Relaxed structures: In0.875Ga0.125As0.4375P0.5625/InAs0.125P0.875 on InP(001)

Each layer is strained to the substrate's lattice, and an alloy is one quasirandom cell.

A superlattice of the two layers (As15Ga2In46P33), relaxed in r2SCAN:
96
Lattice="8.3226 0 0 0 8.3226 0 0 0 35.6587" pbc="T T T"
In 4.201 8.285 0.707
In 8.28 8.316 0.696
In 4.173 4.199 0.786
In 8.31 4.174 0.81
As 2.08 8.315 2.208
P 6.239 8.321 2.21
P 2.101 4.181 2.262
P 6.221 4.169 2.281
In 2.11 2.105 3.73
In 6.211 2.057 3.711
In 6.193 6.273 3.711
In 2.136 6.232 3.769
As 8.321 2.086 5.244
As 8.306 6.238 5.217
As 4.16 1.981 5.343
P 4.185 6.341 5.281
In 4.187 4.231 6.719
Ga 4.19 8.243 6.721
In 8.298 4.178 6.786
In 8.3 8.306 6.775
P 6.123 8.301 8.115
P 6.221 4.172 8.212
As 2.194 8.205 8.2
As 2.102 4.27 8.297
In 6.167 2.057 9.598
In 6.219 6.257 9.646
In 2.147 2.05 9.678
Ga 2.107 6.263 9.724
P 0.084 6.262 11.018
As 8.296 2.063 11.115
P 4.08 6.242 11.068
P 4.183 2.081 11.165
In 0.02 4.235 12.579
In 4.146 4.187 12.581
In 8.296 8.249 12.603
In 4.186 8.297 12.569
P 6.24 4.202 14.026
P 2.086 4.184 14.076
As 2.092 8.307 14.113
P 6.228 8.283 14.077
In 6.245 2.1 15.473
In 2.077 2.136 15.578
In 2.138 6.194 15.632
In 6.189 6.221 15.569
As 4.194 2.102 17.091
As 8.289 2.105 17.096
P 4.185 6.215 17.128
As 8.304 6.219 17.089
In 4.21 8.289 18.596
In 8.276 8.314 18.616
In 4.18 4.188 18.664
In 8.306 4.173 18.685
P 2.083 4.178 20.124
As 2.084 8.311 20.111
P 6.241 8.307 20.129
P 6.241 4.177 20.157
In 2.047 2.121 21.607
In 6.275 2.075 21.584
In 6.244 6.248 21.637
In 2.08 6.206 21.656
As 4.167 2.084 23.111
P 8.317 2.085 23.101
P 4.166 6.238 23.113
P 8.319 6.239 23.114
In 0.003 0.003 24.575
In 4.165 4.201 24.622
In 8.319 4.16 24.582
In 4.159 8.283 24.616
P 2.072 4.166 26.065
P 6.251 4.166 26.062
P 2.071 8.318 26.063
P 6.252 8.318 26.06
In 2.082 2.079 27.527
In 6.241 2.085 27.518
In 2.077 6.245 27.535
In 6.246 6.238 27.526
P 4.166 2.085 28.993
P 8.318 2.086 28.988
P 4.166 6.239 28.995
P 8.318 6.238 28.986
In 8.284 8.317 30.435
In 4.202 0.003 30.455
In 0.004 4.169 30.454
In 4.158 4.16 30.473
P 2.07 4.172 31.938
P 6.252 4.17 31.918
As 2.07 8.315 31.96
P 6.255 8.316 31.956
In 2.024 2.132 33.443
In 6.294 2.101 33.387
In 6.25 6.223 33.419
In 2.074 6.194 33.478
As 4.177 2.107 34.9
P 8.302 2.116 34.946
P 4.181 6.216 34.903
P 8.303 6.21 34.929
